Relaxed structures: P213 PtAl(110) on Fm-3m Cu(110)

1 cell of PtAl(110) on 4 of Cu(110), with [001] along [1-10]; the film is strained by +3.7% and +3.7% in the plane and −2.8% along its normal. The learned potential PET-MAD placed the film on the substrate, for up to three pairs of terminations. DFT then relaxed up to 6 Å on each side of the interface, with the rest of the substrate held and the rest of the film rigid, and the same atoms of each slab alone.

The interface (16 Al, 40 Cu and 16 Pt atoms), relaxed in r2SCAN+rVV10:
72
Lattice="5.0479 0 0 0 7.1388 0 0 0 38.4" pbc="T T F"
Cu 1.266 1.783 6.849
Cu 3.789 1.783 6.849
Cu 1.266 5.352 6.849
Cu 3.789 5.352 6.849
Cu 0.004 3.568 7.984
Cu 2.528 3.568 7.984
Cu 0.004 7.137 7.984
Cu 2.528 7.137 7.984
Cu 1.267 1.785 9.281
Cu 3.791 1.785 9.281
Cu 1.267 5.354 9.281
Cu 3.791 5.354 9.281
Cu 0.001 0 10.517
Cu 2.525 0 10.517
Cu 0.001 3.569 10.517
Cu 2.525 3.569 10.517
Cu 1.262 1.785 11.755
Cu 3.786 1.785 11.755
Cu 1.262 5.354 11.755
Cu 3.786 5.354 11.755
Cu 2.527 0 13.024
Cu 2.525 3.573 13.026
Cu 5.045 3.572 12.996
Cu 5.046 7.135 13.018
Cu 1.257 1.783 14.285
Cu 3.777 1.777 14.286
Cu 1.274 5.355 14.275
Cu 3.788 5.363 14.321
Cu 5.041 3.58 15.463
Cu 0.009 7.13 15.548
Cu 2.53 3.571 15.566
Cu 2.536 7.138 15.557
Cu 1.302 1.729 16.8
Cu 3.84 1.726 16.774
Cu 1.267 5.418 16.763
Cu 3.745 5.423 16.905
Cu 0.086 3.545 17.817
Cu 2.648 3.4 18.059
Cu 5.028 0.042 18.18
Cu 2.543 0.216 18.288
Al 1.551 5.295 19.167
Pt 4.096 4.977 19.637
Al 1.008 2.384 19.679
Pt 3.546 1.893 20.104
Pt 0.877 0.092 20.644
Al 3.345 6.689 21.227
Pt 1.901 4.247 21.373
Al 4.422 3.66 21.826
Al 1.928 1.842 22.285
Pt 4.428 1.216 22.889
Al 0.899 6.093 22.954
Pt 3.447 5.435 23.539
Pt 0.915 3.66 23.957
Pt 1.884 0.756 24.588
Al 3.456 2.96 24.553
Al 4.395 0.079 25.187
Al 1.869 5.434 25.627
Pt 4.407 4.755 26.221
Al 0.93 2.552 26.257
Pt 3.443 1.852 26.836
Pt 0.934 0.054 27.295
Pt 1.927 4.323 27.913
Al 3.438 6.516 27.927
Al 4.414 3.7 28.521
Al 1.863 1.851 28.895
Pt 4.422 1.208 29.417
Al 0.973 5.978 29.742
Pt 3.466 5.385 30.338
Pt 0.832 3.529 30.553
Pt 1.946 0.772 31.148
Al 3.358 2.974 31.078
Al 4.445 0.157 31.633

The strained slab of P213 PtAl(110) alone (16 Al and 16 Pt atoms), relaxed in r2SCAN+rVV10:
32
Lattice="5.0479 0 0 0 7.1388 0 0 0 25.6" pbc="T T F"
Al 1.976 5.425 6.617
Al 0.845 2.558 7.132
Pt 4.473 4.817 7.114
Pt 3.394 2.009 7.67
Pt 0.936 0.17 7.913
Al 3.49 6.727 8.487
Pt 1.905 4.311 8.813
Al 4.398 3.662 9.309
Al 1.9 1.844 9.688
Pt 4.458 1.206 10.32
Al 0.918 6.148 10.271
Pt 3.455 5.477 10.915
Pt 0.933 3.688 11.386
Pt 1.902 0.769 11.986
Al 3.474 2.973 11.951
Al 4.412 0.092 12.585
Al 1.887 5.447 13.025
Pt 4.424 4.769 13.619
Al 0.948 2.565 13.655
Pt 3.46 1.865 14.234
Pt 0.951 0.067 14.693
Pt 1.945 4.336 15.311
Al 3.455 6.53 15.325
Al 4.432 3.714 15.919
Al 1.88 1.865 16.293
Pt 4.439 1.221 16.815
Al 0.991 5.991 17.14
Pt 3.483 5.399 17.736
Pt 0.849 3.542 17.951
Pt 1.964 0.785 18.547
Al 3.376 2.987 18.477
Al 4.463 0.171 19.031

The interface (16 Al, 40 Cu and 16 Pt atoms), relaxed in r2SCAN+rVV10:
72
Lattice="5.0479 0 0 0 7.1388 0 0 0 38.4" pbc="T T F"
Cu 1.266 1.783 6.822
Cu 3.789 1.783 6.822
Cu 1.266 5.352 6.822
Cu 3.789 5.352 6.822
Cu 0.004 3.568 7.957
Cu 2.528 3.568 7.957
Cu 0.004 7.137 7.957
Cu 2.528 7.137 7.957
Cu 1.267 1.785 9.255
Cu 3.791 1.785 9.255
Cu 1.267 5.354 9.255
Cu 3.791 5.354 9.255
Cu 0.001 0 10.49
Cu 2.525 0 10.49
Cu 0.001 3.569 10.49
Cu 2.525 3.569 10.49
Cu 1.262 1.785 11.728
Cu 3.786 1.785 11.728
Cu 1.262 5.354 11.728
Cu 3.786 5.354 11.728
Cu 2.528 0.004 12.964
Cu 0.002 3.57 12.995
Cu 2.529 3.57 12.99
Cu 0 7.138 13.006
Cu 1.258 1.787 14.237
Cu 3.802 1.787 14.293
Cu 1.26 5.35 14.279
Cu 3.793 5.356 14.252
Cu 2.544 0.021 15.42
Cu 2.529 3.54 15.499
Cu 5.022 3.562 15.542
Cu 0.003 0.015 15.589
Cu 1.298 1.87 16.68
Cu 3.679 5.278 16.709
Cu 1.236 5.3 16.756
Cu 3.854 1.841 16.977
Cu 2.364 0.014 17.774
Cu 4.784 6.764 18.134
Cu 2.542 3.615 18.224
Cu 5.039 3.913 18.255
Pt 0.773 1.692 19.139
Al 3.251 1.181 19.671
Pt 1.59 5.801 19.706
Al 4.064 5.22 20.16
Al 1.651 3.476 20.656
Al 0.631 0.479 21.317
Pt 4.165 2.858 21.266
Pt 3.187 6.953 21.888
Pt 0.632 5.216 22.334
Al 3.138 4.528 22.931
Pt 1.627 2.263 22.95
Al 4.136 1.607 23.54
Al 1.606 6.966 23.988
Al 0.656 4.064 24.611
Pt 4.133 6.267 24.576
Pt 3.18 3.357 25.229
Pt 0.657 1.611 25.637
Al 3.182 0.902 26.254
Pt 1.61 5.837 26.289
Al 4.128 5.156 26.866
Al 1.606 3.323 27.335
Al 0.608 0.484 27.976
Pt 4.122 2.691 27.96
Pt 3.151 6.943 28.544
Pt 0.688 5.167 28.905
Al 3.136 4.506 29.46
Pt 1.526 2.173 29.747
Al 4.123 1.532 30.404
Al 1.604 6.927 30.715
Pt 4.168 6.208 31.098
Al 0.595 4.038 31.235
Pt 3.192 3.528 31.625

The strained slab of P213 PtAl(110) alone (16 Al and 16 Pt atoms), relaxed in r2SCAN+rVV10:
32
Lattice="5.0479 0 0 0 7.1388 0 0 0 25.6" pbc="T T F"
Pt 0.726 1.525 6.605
Al 3.15 0.96 7.007
Pt 1.656 5.935 7.166
Al 4.174 5.24 7.471
Al 1.618 3.491 7.86
Pt 4.055 2.854 8.487
Al 0.621 0.495 8.758
Pt 3.239 6.946 9.32
Pt 0.64 5.177 9.707
Pt 1.609 2.299 10.285
Al 3.157 4.509 10.257
Al 4.137 1.666 10.873
Al 1.617 6.98 11.361
Pt 4.147 6.289 11.941
Al 0.67 4.086 11.976
Pt 3.194 3.379 12.594
Pt 0.671 1.633 13.002
Al 3.196 0.924 13.619
Pt 1.624 5.859 13.655
Al 4.142 5.178 14.231
Al 1.62 3.345 14.7
Al 0.622 0.506 15.341
Pt 4.136 2.713 15.325
Pt 3.165 6.965 15.909
Pt 0.702 5.189 16.27
Al 3.15 4.529 16.826
Pt 1.54 2.195 17.112
Al 4.137 1.554 17.769
Al 1.618 6.949 18.081
Pt 4.182 6.23 18.463
Al 0.609 4.06 18.6
Pt 3.206 3.55 18.99

The interface (16 Al, 40 Cu and 16 Pt atoms), relaxed in r2SCAN+rVV10:
72
Lattice="5.0479 0 0 0 7.1388 0 0 0 38.4" pbc="T T F"
Cu 1.266 1.783 6.821
Cu 3.789 1.783 6.821
Cu 1.266 5.352 6.821
Cu 3.789 5.352 6.821
Cu 0.004 3.568 7.956
Cu 2.528 3.568 7.956
Cu 0.004 7.137 7.956
Cu 2.528 7.137 7.956
Cu 1.267 1.785 9.254
Cu 3.791 1.785 9.254
Cu 1.267 5.354 9.254
Cu 3.791 5.354 9.254
Cu 0.001 0 10.489
Cu 2.525 0 10.489
Cu 0.001 3.569 10.489
Cu 2.525 3.569 10.489
Cu 1.262 1.785 11.727
Cu 3.786 1.785 11.727
Cu 1.262 5.354 11.727
Cu 3.786 5.354 11.727
Cu 2.524 0.001 13.013
Cu 2.527 3.568 12.988
Cu 5.046 3.573 12.987
Cu 5.045 7.134 12.959
Cu 1.26 1.789 14.262
Cu 3.782 1.791 14.257
Cu 1.278 5.353 14.263
Cu 3.773 5.352 14.284
Cu 0.013 7.138 15.403
Cu 2.495 3.533 15.524
Cu 0 3.581 15.502
Cu 2.534 0.035 15.599
Cu 1.212 1.825 16.833
Cu 3.806 1.856 16.765
Cu 3.692 5.25 16.78
Cu 1.302 5.33 16.766
Cu 4.935 6.973 17.709
Cu 0.029 3.715 18.043
Cu 2.55 0.3 18.189
Cu 2.58 3.43 18.201
Pt 4.726 1.546 19.367
Al 1.155 5.904 19.39
Pt 3.711 5.459 19.714
Pt 1.189 3.659 20.348
Pt 2.127 0.724 20.794
Al 3.589 3.111 20.83
Al 4.624 0.099 21.418
Al 2.187 5.468 21.894
Al 1.147 2.486 22.539
Pt 4.661 4.809 22.5
Pt 3.684 1.85 23.115
Pt 1.185 0.088 23.526
Al 3.69 6.55 24.144
Pt 2.148 4.293 24.18
Al 4.654 3.632 24.766
Al 2.128 1.848 25.206
Pt 4.666 1.169 25.8
Al 1.189 6.105 25.836
Pt 3.712 5.398 26.453
Pt 1.192 3.634 26.843
Pt 2.17 0.697 27.513
Al 3.687 2.944 27.468
Al 4.708 0.059 28.111
Al 2.109 5.397 28.534
Al 1.154 2.465 29.096
Pt 4.681 4.765 29.075
Pt 3.747 1.77 29.834
Pt 1.095 0.023 30.323
Al 3.616 6.486 30.71
Pt 2.12 4.26 30.887
Al 4.651 3.67 31.286
Al 1.929 1.916 31.628

The strained slab of P213 PtAl(110) alone (16 Al and 16 Pt atoms), relaxed in r2SCAN+rVV10:
32
Lattice="5.0479 0 0 0 7.1388 0 0 0 25.6" pbc="T T F"
Al 1.125 6.102 6.659
Pt 4.833 1.141 6.772
Pt 3.634 5.55 7.161
Pt 1.149 3.712 7.511
Al 3.654 3.092 7.896
Pt 2.15 0.869 8.167
Al 4.53 0.077 8.851
Al 2.123 5.434 9.184
Al 1.136 2.573 9.769
Pt 4.631 4.793 9.833
Pt 3.68 1.908 10.417
Pt 1.162 0.115 10.831
Pt 2.135 4.305 11.483
Al 3.66 6.57 11.471
Al 4.641 3.649 12.074
Al 2.116 1.865 12.514
Pt 4.653 1.187 13.108
Al 1.177 6.122 13.144
Pt 3.7 5.415 13.762
Pt 1.18 3.651 14.151
Pt 2.158 0.715 14.822
Al 3.675 2.962 14.776
Al 4.696 0.077 15.419
Al 2.097 5.414 15.842
Al 1.141 2.482 16.404
Pt 4.669 4.782 16.383
Pt 3.734 1.787 17.142
Pt 1.083 0.041 17.631
Al 3.603 6.504 18.018
Pt 2.107 4.277 18.195
Al 4.638 3.688 18.594
Al 1.916 1.933 18.936
